Relaxed structures: P-3m1 PtSe2(0001) on Fd-3m LaNi2(111)

7 cells of PtSe2(0001) on 4 of LaNi2(111), with [41-50] along [10-1]; the film is strained by +4.3% and +4.3% in the plane and −6.2% along its normal. The learned potential PET-MAD placed the film on the substrate, for up to three pairs of terminations. DFT then relaxed up to 6 Å on each side of the interface, with the rest of the substrate held and the rest of the film rigid, and the same atoms of each slab alone.

The interface (24 La, 48 Ni, 21 Pt and 42 Se atoms), relaxed in r2SCAN+rVV10:
135
Lattice="10.2909 0 0 -5.1454 8.9122 0 0 0 40.32" pbc="T T F"
La 0.014 0.01 6.983
La 5.159 0.01 6.983
La -2.559 4.466 6.983
La 2.586 4.466 6.983
Ni -1.26 2.237 8.509
Ni 1.276 2.239 8.508
Ni 3.886 2.237 8.509
Ni 6.421 2.239 8.508
Ni 0.013 4.435 8.51
Ni 5.158 4.435 8.51
Ni -3.833 6.693 8.509
Ni -1.297 6.695 8.508
Ni 1.313 6.693 8.509
Ni 3.849 6.695 8.508
Ni -2.56 8.891 8.51
Ni 2.586 8.891 8.51
La -2.566 4.451 10.092
La 2.579 4.451 10.092
La -5.139 8.907 10.092
La 0.007 8.907 10.092
Ni 0.005 2.968 10.602
Ni 5.15 2.968 10.602
Ni -2.568 7.424 10.602
Ni 2.578 7.424 10.602
La 2.575 1.481 11.106
La 7.72 1.481 11.106
La 0.002 5.937 11.106
La 5.148 5.937 11.106
Ni 0 1.485 12.67
Ni 5.145 1.485 12.67
Ni -1.286 3.713 12.67
Ni 1.286 3.713 12.67
Ni 3.859 3.713 12.67
Ni 6.432 3.713 12.67
Ni -2.573 5.941 12.67
Ni 2.573 5.941 12.67
Ni -3.859 8.169 12.67
Ni -1.286 8.169 12.67
Ni 1.286 8.169 12.67
Ni 3.859 8.169 12.67
La 7.744 1.517 14.309
La -0.328 6.172 14.32
La 5.512 6.163 14.333
La 2.581 1.115 14.375
Ni 7.724 4.394 14.672
Ni 2.596 4.458 14.668
Ni 5.224 0.051 14.753
Ni 10.241 0.051 14.764
La 5.08 3.056 15.326
La 2.584 7.333 15.282
La 0.117 3.069 15.409
Ni -1.283 5.078 16.622
Ni 6.43 5.086 16.702
Ni 1.421 5.224 16.732
Ni 1.058 0.875 16.823
Ni 4.144 0.883 16.803
Ni 2.617 3.03 16.789
Ni 3.887 5.179 16.774
Ni 5.036 7.498 16.805
Ni 0.197 7.55 16.822
Ni 8.952 0.739 16.898
Ni 6.524 0.755 16.879
Ni 7.746 2.952 16.868
La -2.558 7.586 17.258
Ni 2.637 1.402 18.513
Ni -0.061 5.805 18.466
Ni 5.309 5.857 18.627
Se -2.429 4.845 18.713
Ni 7.7 1.558 18.831
La 2.785 7.313 18.78
La 5.226 2.994 18.985
La 0.002 2.665 19.189
Se 1.155 5.157 20.329
Se 3.227 1.564 20.662
La -1.766 6.971 20.726
Se 4.743 5.516 20.838
Se 7.47 2.532 21.084
Se 0.081 0.287 21.152
Se 1.679 8.114 21.382
Pt 3.127 3.798 22.038
Pt 6.845 4.967 22.136
Pt -0.584 2.471 22.202
Pt 0.277 6.39 22.429
Pt 3.905 7.508 22.398
Pt -2.929 8.891 22.424
Pt 6.061 1.145 22.57
Se -1.26 4.616 23.266
Se 1.55 2.456 23.373
Se 6.214 6.976 23.433
Se 5.112 3.15 23.51
Se 2.637 5.704 23.555
Se -0.739 8.43 23.594
Se 8.326 0.524 23.894
Se 0.114 0.226 25.977
Se 3.789 1.499 25.977
Se 7.464 2.772 25.977
Se 0.849 4.046 25.977
Se 4.524 5.319 25.977
Se -2.091 6.592 25.977
Se 1.584 7.865 25.977
Pt 5.992 1.074 27.196
Pt -0.624 2.348 27.196
Pt 3.051 3.621 27.196
Pt 6.727 4.894 27.196
Pt 0.111 6.167 27.196
Pt 3.786 7.44 27.196
Pt -2.829 8.713 27.196
Se 8.197 0.651 28.412
Se 1.582 1.924 28.412
Se 5.257 3.197 28.412
Se -1.358 4.471 28.412
Se 2.317 5.744 28.412
Se 5.992 7.017 28.412
Se -0.623 8.29 28.412
Se 0.117 0.227 31.02
Se 3.792 1.5 31.02
Se 7.468 2.773 31.02
Se 0.852 4.046 31.02
Se 4.527 5.319 31.02
Se -2.088 6.593 31.02
Se 1.587 7.866 31.02
Pt 5.997 1.076 32.227
Pt -0.619 2.349 32.227
Pt 3.057 3.623 32.227
Pt 6.732 4.896 32.227
Pt 0.116 6.169 32.227
Pt 3.792 7.442 32.227
Pt -2.824 8.715 32.227
Se 8.202 0.652 33.446
Se 1.586 1.925 33.446
Se 5.262 3.198 33.446
Se -1.354 4.471 33.446
Se 2.322 5.744 33.446
Se 5.997 7.018 33.446
Se -0.619 8.291 33.446

The strained slab of P-3m1 PtSe2(0001) alone (21 Pt and 42 Se atoms), relaxed in r2SCAN+rVV10:
63
Lattice="10.2909 0 0 -5.1454 8.9122 0 0 0 25.6" pbc="T T F"
Se 0.276 0.305 6.594
Se 3.951 1.579 6.594
Se 7.626 2.852 6.594
Se 1.011 4.125 6.594
Se 4.686 5.398 6.595
Se -1.929 6.671 6.594
Se 1.746 7.944 6.594
Pt 6.157 1.156 7.823
Pt -0.459 2.429 7.823
Pt 3.216 3.702 7.823
Pt 6.892 4.976 7.823
Pt 0.276 6.249 7.823
Pt 3.952 7.522 7.823
Pt -2.664 8.795 7.823
Se 8.361 0.732 9.032
Se 1.745 2.005 9.033
Se 5.421 3.279 9.032
Se -1.194 4.552 9.032
Se 2.481 5.825 9.032
Se 6.156 7.098 9.032
Se -0.46 8.371 9.032
Se 0.269 0.31 11.585
Se 3.944 1.583 11.585
Se 7.62 2.856 11.585
Se 1.004 4.129 11.585
Se 4.679 5.403 11.585
Se -1.936 6.676 11.585
Se 1.739 7.949 11.585
Pt 6.147 1.158 12.803
Pt -0.468 2.431 12.803
Pt 3.207 3.704 12.803
Pt 6.882 4.978 12.803
Pt 0.267 6.251 12.803
Pt 3.942 7.524 12.803
Pt -2.674 8.797 12.803
Se 8.353 0.735 14.02
Se 1.737 2.008 14.02
Se 5.413 3.281 14.02
Se -1.203 4.554 14.02
Se 2.472 5.827 14.02
Se 6.148 7.101 14.02
Se -0.468 8.374 14.02
Se 0.272 0.311 16.627
Se 3.948 1.584 16.627
Se 7.623 2.857 16.627
Se 1.007 4.13 16.627
Se 4.683 5.403 16.627
Se -1.933 6.676 16.627
Se 1.742 7.949 16.627
Pt 6.152 1.16 17.834
Pt -0.463 2.433 17.834
Pt 3.212 3.707 17.834
Pt 6.887 4.98 17.834
Pt 0.272 6.253 17.834
Pt 3.947 7.526 17.834
Pt -2.669 8.799 17.834
Se 8.357 0.736 19.053
Se 1.742 2.009 19.053
Se 5.417 3.282 19.053
Se -1.198 4.555 19.053
Se 2.477 5.828 19.053
Se 6.152 7.101 19.053
Se -0.463 8.374 19.053

The interface (24 La, 48 Ni, 21 Pt and 42 Se atoms), relaxed in r2SCAN+rVV10:
135
Lattice="10.2909 0 0 -5.1454 8.9122 0 0 0 40.32" pbc="T T F"
La 2.577 1.48 6.927
La 7.722 1.48 6.927
La 0.004 5.936 6.927
La 5.15 5.936 6.927
Ni 0.01 2.978 7.005
Ni 5.155 2.978 7.005
Ni -2.563 7.434 7.005
Ni 2.583 7.434 7.005
Ni 0.005 1.422 8.761
Ni 5.151 1.422 8.761
Ni -1.337 3.738 8.763
Ni 1.344 3.739 8.766
Ni 3.808 3.738 8.763
Ni 6.489 3.739 8.766
Ni -2.567 5.878 8.761
Ni 2.578 5.878 8.761
Ni -3.91 8.194 8.763
Ni -1.229 8.195 8.766
Ni 1.235 8.194 8.763
Ni 3.916 8.195 8.766
La 2.579 1.477 10.22
La 7.725 1.477 10.22
La 0.006 5.933 10.22
La 5.152 5.933 10.22
Ni -2.568 4.452 10.854
Ni 2.577 4.452 10.854
Ni -5.141 8.908 10.854
Ni 0.004 8.908 10.854
La 0.004 2.964 11.305
La 5.15 2.964 11.305
La -2.568 7.42 11.305
La 2.577 7.42 11.305
Ni 1.286 0.743 12.885
Ni 3.859 0.743 12.885
Ni 6.432 0.743 12.885
Ni 9.004 0.743 12.885
Ni 2.573 2.971 12.885
Ni 7.718 2.971 12.885
Ni -1.286 5.199 12.885
Ni 1.286 5.199 12.885
Ni 3.859 5.199 12.885
Ni 6.432 5.199 12.885
Ni 0 7.427 12.885
Ni 5.145 7.427 12.885
La -0.003 2.969 14.434
La 5.194 2.989 14.428
La 2.57 7.39 14.422
La -2.605 7.454 14.426
Ni 2.577 1.488 14.946
Ni -0.002 5.944 14.942
Ni 7.72 1.483 14.951
Ni 5.149 5.94 14.961
La 5.143 0.007 15.592
La 2.645 4.424 15.647
La -2.58 4.544 15.68
La 5.08 8.866 15.676
Ni 2.64 0.039 17.001
Ni 3.899 2.209 17.024
Ni 6.442 2.177 17.003
Ni 9.021 2.184 16.969
Ni 1.328 2.27 16.957
Ni 5.181 4.443 16.975
Ni -0.03 4.479 16.962
Ni -3.858 6.73 16.966
Ni -1.267 6.738 17.021
Ni 1.235 6.724 16.988
Ni 3.832 6.66 16.961
Ni 2.542 8.902 17.027
La 5.215 0.043 18.965
La 0.823 0.521 18.99
La 7.853 3.576 19.002
La 1.849 4.929 18.964
Se 0.116 3.02 20.441
Se 3.009 0.417 21.112
Se 6.641 1.744 21.105
Se 0.796 6.83 21.098
Se 3.772 4.299 21.168
Se -2.966 5.575 21.177
Se 4.463 8.033 21.184
Pt 1.54 4.676 22.332
Pt 0.756 0.847 22.354
Pt 4.414 2.153 22.386
Pt 8.101 3.468 22.355
Pt -1.411 7.206 22.385
Pt 2.265 8.545 22.379
Pt 5.18 5.963 22.467
Se 8.914 1.397 23.502
Se 2.141 2.571 23.52
Se -0.649 5.035 23.505
Se 5.194 0.029 23.607
Se 5.778 3.835 23.7
Se 3.018 6.482 23.68
Se -3.568 7.563 23.689
Se 2.962 0.443 25.922
Se 6.637 1.716 25.922
Se 0.022 2.99 25.922
Se 3.697 4.263 25.922
Se -2.918 5.536 25.922
Se 0.757 6.809 25.922
Se 4.432 8.082 25.922
Pt 0.755 0.87 27.14
Pt 4.43 2.143 27.14
Pt 8.106 3.416 27.14
Pt 1.49 4.689 27.14
Pt 5.165 5.962 27.14
Pt -1.45 7.235 27.14
Pt 2.225 8.509 27.14
Se 5.167 0.021 28.357
Se 8.842 1.294 28.357
Se 2.226 2.567 28.357
Se 5.902 3.84 28.357
Se -0.714 5.113 28.357
Se 2.962 6.387 28.357
Se -3.654 7.66 28.357
Se 2.964 0.441 30.964
Se 6.64 1.714 30.964
Se 0.024 2.987 30.964
Se 3.699 4.26 30.964
Se -2.916 5.533 30.964
Se 0.759 6.807 30.964
Se 4.434 8.08 30.964
Pt 0.759 0.866 32.171
Pt 4.435 2.139 32.171
Pt 8.11 3.412 32.171
Pt 1.494 4.686 32.171
Pt 5.17 5.959 32.171
Pt -1.446 7.232 32.171
Pt 2.23 8.505 32.171
Se 5.17 0.017 33.39
Se 8.845 1.29 33.39
Se 2.229 2.564 33.39
Se 5.905 3.837 33.39
Se -0.711 5.11 33.39
Se 2.964 6.383 33.39
Se -3.651 7.656 33.39
